Relaxed surfaces of Se3Ta12Sn (P4mm)

Miller indices refer to the conventional cell with roughly a = 4.8 Å, c = 13.7 Å. A slab's termination, or an adsorbate's site, needn't be the most stable one. Unless it was free, the lattice is the bulk crystal's, which may come from another functional.

A (001) slab (3 Se, 1 Sn and 12 Ta atoms), relaxed in RPBE with the first 8 atoms held:
16
Lattice="4.8081 0 0 0 4.8081 0 0 0 25.9952" pbc="T T F"
Se 2.404 0 6.197
Se 0 2.404 6.197
Ta 0 0 7.467
Ta 2.404 2.404 7.469
Ta 2.404 0 9.1
Ta 0 2.404 9.1
Ta 0 0 10.69
Ta 2.404 2.404 10.696
Ta 2.404 0 12.361
Ta 0 2.404 12.361
Ta 2.404 2.404 13.917
Ta 0 0 14.023
Ta 2.404 0 15.569
Ta 0 2.404 15.569
Se 2.404 2.404 16.728
Sn 0 0 17.293

A (001) slab with H added as an adsorbate (1 H, 6 Se, 2 Sn and 24 Ta atoms), relaxed in RPBE with the first 16 atoms held:
33
Lattice="4.8081 4.8081 0 -4.8081 4.8081 0 0 0 25.9952" pbc="T T F"
Se 0 2.404 6.197
Se -2.404 4.808 6.197
Se 2.404 4.808 6.197
Se 0 7.212 6.197
Ta 0 0 7.467
Ta -2.404 2.404 7.469
Ta 2.404 2.404 7.469
Ta 0 4.808 7.467
Ta 0 2.404 9.1
Ta -2.404 4.808 9.1
Ta 2.404 4.808 9.1
Ta 0 7.212 9.1
Ta 0 0 10.69
Ta -2.404 2.404 10.696
Ta 2.404 2.404 10.696
Ta 0 4.808 10.69
Ta 0 2.407 12.367
Ta -2.405 4.808 12.354
Ta 2.402 4.808 12.354
Ta 0 7.209 12.367
Ta -2.405 2.406 13.909
Ta -2.405 7.21 13.909
Ta -0.008 4.808 14.046
Ta 4.802 4.808 14.021
Ta 2.413 4.808 15.507
Ta 0.011 2.409 15.58
Ta -2.406 4.808 15.626
Ta 0.011 7.207 15.58
Se 2.419 2.46 16.71
Se 2.419 7.157 16.71
Sn -4.802 4.808 17.346
Sn -0.018 4.808 17.432
H -2.083 4.808 17.5

A (001) slab with H added as an adsorbate (1 H, 6 Se, 2 Sn and 24 Ta atoms), relaxed in RPBE with the first 16 atoms held:
33
Lattice="4.8081 4.8081 0 -4.8081 4.8081 0 0 0 25.9952" pbc="T T F"
Se 0 2.404 6.197
Se -2.404 4.808 6.197
Se 2.404 4.808 6.197
Se 0 7.212 6.197
Ta 0 0 7.467
Ta -2.404 2.404 7.469
Ta 2.404 2.404 7.469
Ta 0 4.808 7.467
Ta 0 2.404 9.1
Ta -2.404 4.808 9.1
Ta 2.404 4.808 9.1
Ta 0 7.212 9.1
Ta 0 0 10.69
Ta -2.404 2.404 10.696
Ta 2.404 2.404 10.696
Ta 0 4.808 10.69
Ta 2.404 4.808 12.349
Ta 0 2.404 12.369
Ta -2.404 4.808 12.352
Ta 0 7.212 12.369
Ta 2.404 2.405 13.907
Ta 2.404 7.211 13.907
Ta 0.003 4.808 14.035
Ta 4.805 4.808 14.035
Ta 2.404 4.808 15.517
Ta 0 2.404 15.581
Ta -2.404 4.808 15.626
Ta 0 7.212 15.581
Se 2.404 2.464 16.706
Se 2.404 7.152 16.706
Sn -4.772 4.808 17.391
Sn -0.036 4.808 17.391
H -2.404 4.808 17.506

A (001) slab with H added as an adsorbate (1 H, 6 Se, 2 Sn and 24 Ta atoms), relaxed in RPBE with the first 16 atoms held:
33
Lattice="4.8081 4.8081 0 -4.8081 4.8081 0 0 0 25.9952" pbc="T T F"
Sn 0 0 6.197
Sn 0 4.808 6.197
Se -2.404 2.404 6.762
Se 2.404 2.404 6.762
Ta 0 2.404 7.923
Ta -2.404 4.808 7.923
Ta 2.404 4.808 7.923
Ta 0 7.212 7.923
Ta 0 0 9.469
Ta 0 4.808 9.469
Ta -2.404 2.404 9.574
Ta 2.404 2.404 9.574
Ta 0 2.404 11.133
Ta -2.404 4.808 11.133
Ta 2.404 4.808 11.133
Ta 0 7.212 11.133
Ta 0 0 12.815
Ta -2.404 2.404 12.798
Ta 2.404 2.404 12.798
Ta 0 4.808 12.752
Ta 0 2.404 14.39
Ta -2.404 4.808 14.39
Ta 2.404 4.808 14.39
Ta 0 7.213 14.39
Ta -2.404 2.404 16.036
Ta 2.404 2.404 16.036
Ta 0 4.808 15.986
Ta 0 0 16.212
Se 0 2.447 17.288
Se -2.361 4.808 17.288
Se 2.361 4.808 17.288
Se 0 7.169 17.288
H 0 0 18.017

A (001) slab with H added as an adsorbate (1 H, 6 Se, 2 Sn and 24 Ta atoms), relaxed in RPBE with the first 16 atoms held:
33
Lattice="4.8081 4.8081 0 -4.8081 4.8081 0 0 0 25.9952" pbc="T T F"
Se 0 2.404 6.197
Se -2.404 4.808 6.197
Se 2.404 4.808 6.197
Se 0 7.212 6.197
Ta 0 0 7.467
Ta -2.404 2.404 7.469
Ta 2.404 2.404 7.469
Ta 0 4.808 7.467
Ta 0 2.404 9.1
Ta -2.404 4.808 9.1
Ta 2.404 4.808 9.1
Ta 0 7.212 9.1
Ta 0 0 10.69
Ta -2.404 2.404 10.696
Ta 2.404 2.404 10.696
Ta 0 4.808 10.69
Ta 0.003 2.407 12.347
Ta 2.401 4.805 12.347
Ta -2.397 4.816 12.36
Ta -0.008 7.205 12.36
Ta -2.442 2.442 13.918
Ta 2.4 2.408 13.928
Ta -4.762 4.762 13.995
Ta -0.001 4.809 14.04
H -1.199 1.199 14.711
Ta 0.016 2.444 15.61
Ta -2.412 4.818 15.573
Ta 2.364 4.792 15.61
Ta -0.01 7.22 15.573
Se -2.425 2.425 16.779
Se -2.395 7.203 16.761
Sn -0.014 0.014 17.319
Sn -0.024 4.833 17.351

A (001) slab with N added as an adsorbate (1 N, 6 Se, 2 Sn and 24 Ta atoms), relaxed in RPBE with the first 16 atoms held:
33
Lattice="4.8081 4.8081 0 -4.8081 4.8081 0 0 0 25.9952" pbc="T T F"
Se 0 2.404 6.197
Se -2.404 4.808 6.197
Se 2.404 4.808 6.197
Se 0 7.212 6.197
Ta 0 0 7.467
Ta -2.404 2.404 7.469
Ta 2.404 2.404 7.469
Ta 0 4.808 7.467
Ta 0 2.404 9.1
Ta -2.404 4.808 9.1
Ta 2.404 4.808 9.1
Ta 0 7.212 9.1
Ta 0 0 10.69
Ta -2.404 2.404 10.696
Ta 2.404 2.404 10.696
Ta 0 4.808 10.69
Ta -0.001 2.359 12.357
Ta -2.449 4.807 12.357
Ta 2.447 4.807 12.356
Ta -0.001 7.255 12.356
Ta -0.002 4.806 13.769
Ta 2.403 2.403 13.947
Ta 2.402 7.21 13.947
Ta 4.806 4.806 14.024
Ta -0.001 2.506 15.594
Ta -2.302 4.807 15.594
Ta 2.296 4.807 15.592
Ta -0.001 7.104 15.592
N -0.001 4.807 15.897
Se 2.401 2.401 16.836
Se 2.402 7.21 16.836
Sn 4.805 4.805 17.203
Sn -0.017 4.792 18.074

A (001) slab (6 Se, 2 Sn and 24 Ta atoms), relaxed in RPBE with the first 16 atoms held:
32
Lattice="4.8081 4.8081 0 -4.8081 4.8081 0 0 0 25.9952" pbc="T T F"
Se 0 2.404 6.197
Se -2.404 4.808 6.197
Se 2.404 4.808 6.197
Se 0 7.212 6.197
Ta 0 0 7.467
Ta -2.404 2.404 7.469
Ta 2.404 2.404 7.469
Ta 0 4.808 7.467
Ta 0 2.404 9.1
Ta -2.404 4.808 9.1
Ta 2.404 4.808 9.1
Ta 0 7.212 9.1
Ta 0 0 10.69
Ta -2.404 2.404 10.696
Ta 2.404 2.404 10.696
Ta 0 4.808 10.69
Ta 0 2.404 12.358
Ta -2.404 4.808 12.358
Ta 2.404 4.808 12.359
Ta 0 7.212 12.359
Ta -2.404 2.404 13.912
Ta 2.404 2.404 13.91
Ta 0 0 14.022
Ta 0 4.808 14.022
Ta 0 2.404 15.557
Ta -2.404 4.808 15.557
Ta 2.404 4.809 15.557
Ta 0.001 7.212 15.557
Se -2.403 2.405 16.727
Se 2.405 2.405 16.724
Sn 0.001 0.001 17.305
Sn 0.001 4.809 17.304
